Relaxed structures: amorphous La52Nb33Hf15 oxide

A learned potential made each cell by melting and quenching, and DFT then relaxed it at 0 K.

A cell of the glass, with its volume free (Hf5La18Nb12O67), relaxed in r2SCAN+rVV10:
102
Lattice="11.5798 0 0 0 11.5798 0 0 0 11.5798" pbc="T T T"
O 0.141 10.639 0.076
O 8.831 5.175 0.188
O 4.62 7.243 0.165
O 3.198 4.411 0.308
O 1.252 6.057 0.321
O 5.123 2.326 0.413
O 11.357 3.869 0.845
Hf 2.514 7.591 0.834
La 5.338 4.852 1.024
O 7 0.593 1.235
La 11.489 1.096 1.163
Nb 9.061 3.634 1.192
Nb 1.595 4.291 1.315
La 10.605 6.671 1.252
O 9.531 11.019 1.331
O 1.966 2.393 1.435
O 7.268 3.287 1.423
O 6.043 9.255 1.588
O 0.864 8.045 1.961
O 3.432 9.068 2.022
Nb 5.666 1.732 2.157
O 3.692 6.464 2.397
O 6.537 6.473 2.415
Nb 5.1 7.966 2.421
Hf 8.397 0.33 2.746
O 9.627 2.104 2.664
O 9.552 4.948 2.668
O 4.369 0.564 2.85
O 4.877 3.3 3.038
O 1.749 4.497 3.137
O 9.244 7.497 3.077
O 0.94 0.307 3.401
Nb 8.01 6.116 3.537
La 1.514 9.542 3.488
O 6.899 1.525 3.728
La 2.623 2.124 3.711
O 7.441 10.463 3.677
O 10.027 11.104 4.016
O 7.661 4.383 4.179
O 5.225 8.2 4.251
La 9.831 3.486 4.621
La 5.444 10.802 4.716
La 3.215 5.759 4.756
La 8.806 9.146 4.885
Nb 11.341 0.466 5.044
O 10.912 5.521 5.044
O 0.564 2.275 5.112
O 1.693 7.72 5.141
O 3.146 10.076 5.138
O 7.74 6.961 5.21
La 5.917 3.255 5.392
O 3.361 3.433 5.506
O 5.339 5.556 5.485
O 10.825 8.384 5.842
O 9.825 1.389 5.956
Nb 0.233 6.71 6.068
O 0.68 10.913 6.091
O 5.209 0.938 6.318
Hf 5.955 7.321 6.257
O 6.628 9.293 6.302
O 8.186 3.432 6.54
O 3.977 7.768 6.719
Nb 2.717 9.129 6.723
O 1.607 5.565 6.827
O 9.379 10.106 7.058
La 1.637 3.109 7.179
Nb 9.054 2.206 7.616
O 10.945 6.762 7.791
O 1.163 8.653 7.791
Nb 10.468 8.819 7.843
O 3.463 10.337 7.93
O 10.978 2.531 8.07
O 6.412 6.695 8.095
Hf 4.53 0.704 8.166
O 7.906 0.907 8.195
O 2.628 1.344 8.317
La 7.375 9.968 8.484
O 8.944 8.078 8.65
O 5.121 2.324 9.123
O 8.86 3.323 9.228
O 3.653 6.184 9.217
La 1.284 6.266 9.345
O 1.388 3.913 9.427
La 8.605 5.783 9.411
O 10.866 9.847 9.395
O 5.75 11.361 9.539
O 5.691 8.671 9.701
La 1.467 10.828 9.652
Nb 5.249 6.831 9.769
Hf 11.03 3.239 10.006
O 10.774 5.267 10.009
O 8.497 10.915 10.413
La 7.073 1.585 10.467
O 6.372 5.505 10.514
O 0.585 1.623 10.584
La 3.072 2.374 10.579
O 2.397 8.682 10.789
O 3.188 0.067 10.865
La 4.689 10.018 11.328
Nb 9.909 10.064 11.273
O 9.572 2.331 11.461
O 9.624 8.264 11.511

A cell of the glass, with its volume free (Hf5La17Nb11O63), relaxed in r2SCAN+rVV10:
96
Lattice="11.2819 0 0 0 11.2819 0 0 0 11.2819" pbc="T T T"
La 1.3 2.929 0.063
O 2.331 5.065 0.147
La 3.217 9.93 0.179
Hf 11.129 10.875 0.318
La 6.986 9.636 0.404
O 4.09 2.599 0.474
O 8.886 7.922 0.744
O 5.125 0.122 0.847
La 8.822 2.68 0.79
O 5.149 7.886 0.792
Nb 9.553 5.837 0.912
O 10.654 4.324 1
La 5.417 4.791 1.042
O 0.114 6.962 0.963
O 1.702 0.091 1.138
O 10.746 1.394 1.117
O 7.918 4.969 1.322
O 2.545 7.959 1.476
O 10.703 9.65 1.885
O 2.175 2.872 2.343
Nb 9.276 8.509 2.575
O 7.718 9.498 2.636
O 3.428 5.627 2.685
O 5.852 3.564 2.849
O 9.354 6.574 2.832
Hf 4.332 7.616 2.809
La 4.665 1.701 2.858
O 9.021 3.116 3.118
O 7.092 0.991 3.202
O 5.961 6.664 3.239
La 0.981 7.789 3.312
O 4.501 9.61 3.342
La 0.907 0.838 3.35
Nb 2.448 4.268 3.539
La 7.612 5.076 3.951
O 0.937 5.453 3.979
O 10.261 8.531 4.209
O 10.092 0.738 4.333
Nb 8.431 1.742 4.295
O 3.102 0.604 4.412
O 3.026 7.868 4.509
O 1.25 9.965 4.488
O 3.695 3.527 4.647
La 6.517 10.277 4.576
O 1.101 3.042 4.86
Hf 3.186 9.888 5.042
O 7.671 3.114 5.416
O 9.67 5.266 5.463
O 8.045 9 5.491
Nb 0.069 4.593 5.569
O 7.921 0.503 5.765
La 10.102 10.122 5.892
O 5.054 9.53 6.315
La 2.852 2.289 6.525
O 4.671 0.915 6.582
O 1.109 5.526 6.752
O 6.854 5.787 6.825
O 10.657 3.306 6.983
O 2.727 9.915 7.137
O 0.525 0.544 7.235
La 6.649 1.983 7.197
O 4.495 3.858 7.338
La 7.148 8.163 7.333
O 9.178 7.093 7.835
La 2.254 7.309 7.773
O 0.476 8.958 7.78
O 4.752 6.973 8.034
Hf 4.569 10.701 8.023
La 9.032 4.948 8.053
Nb 5.613 5.093 8.083
O 9.17 9.788 8.109
O 6.742 10.868 8.172
O 8.988 1.418 8.302
Nb 11.109 2.162 8.459
Nb 1.208 10.539 8.545
O 6.998 3.882 8.588
O 1.567 2.721 8.742
O 5.021 1.339 9.115
Nb 8.373 11.163 9.101
O 2.843 11.183 9.242
O 0.804 6.648 9.554
O 0.081 0.551 9.707
La 10.017 8.066 9.681
O 4.909 9.593 9.711
O 7.079 8.132 9.806
O 10.382 3.07 9.893
O 5.398 5.509 10.022
Hf 5.154 7.547 10.027
O 3.07 7.702 10.103
O 9.341 5.84 10.327
O 0.922 9.559 10.357
O 7.301 0.578 10.659
O 9.284 10.319 10.703
Nb 5.468 1.586 10.88
Nb 1.707 6.758 11.21
O 6.618 2.995 11.265

A cell of the glass, with its volume free (Hf5La19Nb11O66), relaxed in r2SCAN+rVV10:
101
Lattice="11.4901 0 0 0 11.4901 0 0 0 11.4901" pbc="T T T"
O 7.041 10.677 0.016
La 2.079 8.949 0.125
La 2.426 4.624 0.248
Nb 5.471 7.012 0.408
O 4.496 10.887 0.629
O 9.582 11.381 0.732
La 2.721 0.849 0.919
La 6.393 3.879 1.109
O 9.076 3.909 1.206
O 0.362 1.004 1.331
O 6.845 1.693 1.31
O 4.063 3.051 1.346
O 4.242 8.101 1.25
Hf 10.695 7.133 1.465
O 0.017 5.166 1.744
O 6.506 6.349 1.773
O 2.052 10.367 1.901
O 1.166 7.359 2.151
La 6.369 11.128 2.314
Nb 10.367 0.516 2.383
O 3.396 5.616 2.487
O 1.839 3.616 2.622
O 10.234 8.708 2.599
O 9.306 6.096 2.74
Nb 9.96 4.321 2.844
O 10.057 2.238 3.045
Nb 3.775 3.574 3.215
Hf 1.518 5.591 3.294
O 8.566 11.395 3.386
O 5.591 4.013 3.495
O 6.592 8.774 3.509
La 1.078 9.335 3.539
La 4.397 7.94 3.639
O 11.215 11.16 3.909
O 3.403 1.838 3.987
La 7.121 5.941 4.151
O 3.654 10.164 4.22
O 8.677 4.053 4.318
O 5.736 0.547 4.384
O 11.405 4.681 4.351
La 8.752 9.097 4.482
O 1.862 7.156 4.729
O 2.915 4.505 4.805
Nb 4.065 0.247 5.134
La 8.497 1.623 5.13
La 1.297 2.791 5.386
O 5.215 6.724 5.416
O 8.674 6.856 5.384
O 10.768 1.648 5.747
O 2.084 0.442 5.885
O 0.845 9.423 6.003
Hf 0.043 11.371 6.196
La 9.907 5.105 6.298
O 9.672 10.564 6.39
Nb 1.449 7.674 6.53
O 7.546 9.131 6.54
O 4.883 1.838 6.624
La 4.244 4.694 6.833
O 4.644 10.776 6.774
O 11.235 6.991 6.928
O 7.446 0.414 6.996
O 8.622 3.048 7.113
O 3.212 8.361 7.071
La 5.568 8.331 7.249
O 6.556 4.828 7.329
O 2.573 3.065 7.39
O 0.118 3.844 7.408
O 2.182 6.005 7.44
Nb 5.752 0.738 7.82
Nb 8.446 10.188 7.855
O 0.439 11.477 8.118
La 2.585 10.553 8.28
Nb 7.632 3.861 8.422
O 4.747 6.523 8.478
Nb 1.435 3.759 8.742
O 1.41 8.211 8.741
O 6.591 10.248 8.742
O 9.142 5.114 8.789
O 9.068 8.651 8.838
O 6.587 2.184 8.867
Nb 3.014 6.925 9.024
O 4.6 0.202 9.342
La 10.861 7.121 9.317
O 2.936 4.829 9.384
O 9.126 11.165 9.455
O 3.919 8.817 9.722
O 0.167 4.921 10.075
O 1.539 2.52 10.165
La 11.312 0.63 10.311
O 9.957 2.491 10.359
O 7.642 3.909 10.475
Hf 5.354 10.12 10.492
O 1.919 11.035 10.545
La 7.939 1.322 10.819
Hf 9.682 4.433 10.761
O 2.441 6.776 10.833
O 6.458 8.203 10.811
La 8.785 9.262 11.135
O 4.892 5.365 11.302
O 9.555 6.456 11.359
O 11.17 8.48 11.381

A cell of the glass, with its volume free (Hf6La17Nb11O65), relaxed in r2SCAN+rVV10:
99
Lattice="11.3225 0 0 0 11.3225 0 0 0 11.3225" pbc="T T T"
O 6.846 3.098 0.088
O 4.712 6.668 0.201
O 6.197 9.114 0.161
Hf 5.668 4.761 0.296
La 9.039 9.517 0.305
O 7.999 0.377 0.382
Hf 8.689 2.297 0.406
O 3.788 3.954 0.395
O 9.686 4.252 0.558
O 10.741 1.792 0.778
La 1.466 10.448 0.784
O 4.108 1.379 0.875
Hf 0.386 3.725 0.894
O 1.092 5.625 0.888
O 1.828 8.076 0.857
La 5.859 11.228 1.193
Nb 0.142 7.256 1.339
O 1.988 2.655 1.57
O 10.987 9.108 1.937
Hf 3.977 2.923 2.248
O 8.805 7.165 2.19
O 5.357 4.519 2.286
La 3.891 7.611 2.317
O 4.05 10.063 2.312
O 7.651 9.74 2.466
O 8.626 2.262 2.559
O 5.752 1.819 2.91
O 11.254 3.802 2.925
O 1.697 0.067 3.009
O 11.234 6.597 3.164
O 5.969 7.457 3.203
La 11.095 1.509 3.292
La 9.167 4.956 3.294
Nb 7.734 8.097 3.354
O 2.294 8.718 3.699
Nb 7.346 1.956 3.917
Nb 3.099 10.487 3.888
O 3.401 3.475 4.12
O 3.389 6.365 4.313
La 1.423 5.06 4.445
La 11.31 8.732 4.369
O 7.224 3.641 4.524
La 5.504 5.322 4.555
O 7.814 6.367 4.679
O 10.786 10.993 4.746
O 6.884 0.289 4.873
O 3.98 0.545 4.948
O 8.806 8.784 4.878
O 4.645 9.466 5.019
O 9.151 1.781 5.084
O 10.336 4.321 5.402
O 1.068 1.66 5.496
O 1.93 10.138 5.649
O 0.933 7.15 5.998
La 8.828 10.859 6.068
Nb 5.465 10.859 6.154
La 3.465 2.424 6.286
La 3.296 8.002 6.287
Nb 0.681 0.049 6.353
O 5.389 6.754 6.496
Nb 9.873 2.958 6.566
O 1.838 4.232 6.571
O 5.192 4.087 6.801
La 7.74 7.451 6.842
O 6.855 9.816 6.895
O 10.877 9.559 6.951
O 5.572 1.212 7.07
O 10.372 0.971 7.261
O 8.296 3.356 7.306
O 4.163 10.244 7.58
Hf 0.195 7.764 7.701
O 1.745 0.308 7.943
O 9.723 6.896 7.87
O 11.12 3.444 8.038
Nb 5.19 5.506 8.023
O 3.255 5.698 8.296
O 1.956 8.513 8.341
Nb 1.521 4.337 8.403
O 7.084 5.797 8.421
O 2.937 3.019 8.66
La 6.645 2.502 8.846
O 0.764 6.024 8.994
O 5.04 7.517 9.025
Nb 3.235 10.917 9.108
O 4.419 0.965 9.584
La 11.085 1.226 9.592
O 5.318 4.296 9.591
O 8.878 2.205 9.743
O 7.994 8.155 9.702
La 9.189 5.734 9.846
La 2.777 7.215 10.098
O 1.152 3.381 10.314
O 1.963 0.676 10.434
Nb 6.33 7.639 10.411
O 3.291 9.689 10.477
Hf 3.06 2.373 10.679
O 10.882 10.505 10.696
O 7.213 6.071 11.204
O 10.36 7.334 11.172

A cell of the glass, with its volume free (Hf5La18Nb12O67), relaxed in r2SCAN+rVV10:
102
Lattice="11.4901 0 0 0 11.4901 0 0 0 11.4901" pbc="T T T"
O 5.254 5.721 0.001
O 7.344 3.371 0.092
O 4.298 2.792 0.315
O 10.206 4.222 0.437
La 1.989 2.556 0.491
La 1.754 9.516 0.648
O 8.943 1.037 0.771
O 2.813 6.14 0.85
O 4.373 8.547 0.831
O 7.392 8.731 1.125
O 1.292 0.282 1.319
Nb 10.688 0.543 1.334
O 10.744 10.115 1.268
O 5.893 10.945 1.254
O 11.464 6.348 1.495
La 5.887 4.586 1.928
O 1.114 4.075 2.326
Nb 1.724 5.975 2.443
O 1.806 7.96 2.479
O 6.433 2.067 2.623
La 9.916 4.891 2.69
O 3.144 10.409 2.682
O 10.966 1.569 2.864
O 9.126 7.04 2.893
O 2.431 1.876 3.008
O 6.202 6.751 3.209
Hf 7.604 8.415 3.181
La 5.185 0.074 3.372
La 4.159 8.041 3.426
La 11.003 8.331 3.41
Nb 1.907 0.099 3.512
O 7.81 4.286 3.581
O 3.187 5.723 3.67
O 9.085 9.798 3.654
O 5.936 9.486 3.824
O 0.427 10.481 3.792
O 0.395 6.16 3.958
Hf 0.817 2.91 4.054
Nb 7.161 2.581 4.322
O 5.31 4.042 4.268
O 8.698 1.65 4.726
O 10.666 3.796 4.763
O 0.899 1.2 5.102
O 5.879 1.355 5.14
La 10.101 11.337 5.121
O 3.194 11.475 5.057
O 7.929 7.866 5.195
O 2.945 8.75 5.34
Hf 3.839 4.635 5.386
La 7.029 5.748 5.437
O 1.973 3.79 5.455
O 10.791 8.141 6.015
La 11.318 5.619 6.116
O 7.134 3.338 6.249
O 4.706 6.264 6.192
Nb 3.35 10.089 6.492
Nb 9.01 8.28 6.739
O 8.764 10.108 6.73
O 4.327 3.176 6.776
O 9.076 5.975 6.766
Nb 5.749 1.832 7.121
La 2.111 1.791 7.176
O 4.58 0.301 7.259
O 7.425 0.928 7.351
La 9.176 2.552 7.38
O 11.071 0.805 7.475
O 4.664 9.074 7.458
O 1.864 10.279 7.523
O 1.647 6.143 7.612
O 7.114 7.901 7.699
O 0.261 3.631 7.785
Hf 5.193 7.149 8.039
La 6.625 10.329 8.223
O 6.254 5.458 8.317
O 9.65 8.201 8.616
La 0.657 8.304 8.654
Nb 1.339 4.726 8.837
O 2.765 3.538 8.899
O 5.822 2.113 9.025
La 8.367 6.071 9.045
O 11.105 5.963 9.174
Nb 11.252 0.606 9.342
O 8.973 3.854 9.25
O 3.78 6.203 9.26
O 1.498 1.259 9.45
O 9.446 1.339 9.489
La 4.932 4.12 9.724
O 11.304 10.331 9.898
O 5.499 8.029 10.022
O 2.557 8.301 10.295
O 7.551 9.937 10.291
O 5.223 10.835 10.278
O 1.094 4.641 10.774
Hf 9.179 2.818 10.97
Nb 3.945 7.111 11.001
O 0.1 7.85 10.966
Nb 11.032 5.985 11.137
O 9.233 6.569 11.186
La 9.393 8.971 11.162
O 11.194 1.668 11.289
Nb 5.963 9.535 11.447
La 6.123 1.342 11.459

A cell of the glass, with its volume free (Hf5La19Nb11O66), relaxed in r2SCAN+rVV10:
101
Lattice="11.3735 0 0 0 11.3735 0 0 0 11.3735" pbc="T T T"
O 8.104 5.513 0.121
La 8.768 7.775 0.09
Nb 4.941 1.973 0.207
O 3.092 2.004 0.272
La 4.845 9.343 0.275
O 5.552 3.851 0.351
O 3.552 7.172 0.372
O 11.306 2.442 0.612
Nb 4.252 5.494 0.595
La 0.787 10.549 0.887
O 1.16 8.157 0.988
O 9.439 0.754 1.352
O 10.186 9.259 1.368
O 3.092 10.337 1.519
O 2.955 4.65 1.618
O 10.437 6.382 1.627
O 7.123 8.698 1.558
O 5.448 5.977 1.937
La 7.298 4.201 2.004
O 5.158 1.929 2.13
O 9.532 3.742 2.255
Nb 11.362 7.726 2.407
Nb 10.588 2.214 2.455
O 4.667 8.583 2.607
O 0.667 0.742 2.669
La 2.51 2.255 2.69
La 8.336 10.433 2.76
Hf 6.384 7.478 3.154
O 0.553 3.326 3.299
Nb 3.168 9.651 3.303
O 7.766 6.026 3.355
O 1.236 9.54 3.535
O 9.896 8.358 3.646
O 0.958 6.762 3.768
O 9.75 1.347 3.937
La 3.436 5.685 3.974
O 3.871 11.211 4
O 6.674 0.256 4.115
Hf 5.361 1.889 4.17
O 3.903 3.339 4.159
O 6.835 3.16 4.377
O 7.276 8.756 4.457
O 5.454 6.424 4.658
O 3.437 8.408 4.824
La 0.131 0.006 4.902
La 11.066 4.836 4.855
O 9.133 10.477 5.095
O 1.859 1.443 5.237
Nb 9.144 8.545 5.348
La 7.354 5.269 5.563
O 9.666 6.536 5.614
La 8.097 1.234 5.756
O 1.977 5.284 5.778
La 5.292 10.099 5.807
O 9.122 3.643 5.912
O 4.938 1.233 6.061
La 1.63 8.065 6.211
O 10.778 9.029 6.411
O 2.928 10.34 6.694
Hf 3.01 1.214 6.759
O 8.083 7.979 6.894
O 10.198 1.1 6.981
O 0.088 3.986 7.226
O 5.529 8.348 7.443
O 7.109 10.715 7.446
O 5.996 5.454 7.589
O 2.723 3.033 7.724
Nb 1.789 4.736 7.661
Hf 9.661 3.006 7.76
O 3.244 6.325 7.848
O 0.746 6.547 7.781
O 1.611 0.537 8.148
O 7.706 2.189 8.075
La 9.895 6.744 8.087
Nb 4.971 6.753 8.415
La 10.623 10.625 8.392
O 4.522 11.369 8.449
Nb 7.228 8.911 8.483
O 1.243 9.143 8.628
O 9.013 4.706 8.731
Nb 2.915 10.236 8.792
Hf 6.451 0.561 9.103
O 9.049 8.87 9.17
O 3.784 8.618 9.45
O 6.756 7.333 9.495
O 10.511 2.57 9.582
La 6.874 4.247 9.63
O 1.568 4.7 9.613
O 5.474 2.279 9.701
O 8.479 0.291 9.837
O 6.448 9.94 9.836
La 1.489 2.075 9.888
O 4.741 5.637 10.015
La 1.646 7.186 10.073
O 10.7 6.745 10.294
O 11.133 0.194 10.421
O 2.532 10.976 10.427
Nb 9.522 1.369 10.907
O 8.341 2.825 11.177
La 10.264 4.617 11.229
O 5.8 0.344 11.32
